Relaxed crystal structures

AgCuZnSnTe4 (I-4), relaxed in r2SCAN+rVV10:
{"group": "I-4", "cell": {"a": 6.233, "c": 12.294}, "sites": [["Cu", "2a", 0, 0, 0], ["Ag", "2c", 0, 0.5, 0.25], ["Zn", "2b", 0, 0, 0.5], ["Sn", "2d", 0, 0.5, 0.75], ["Te", "8g", 0.2535, 0.2574, 0.3867]]}
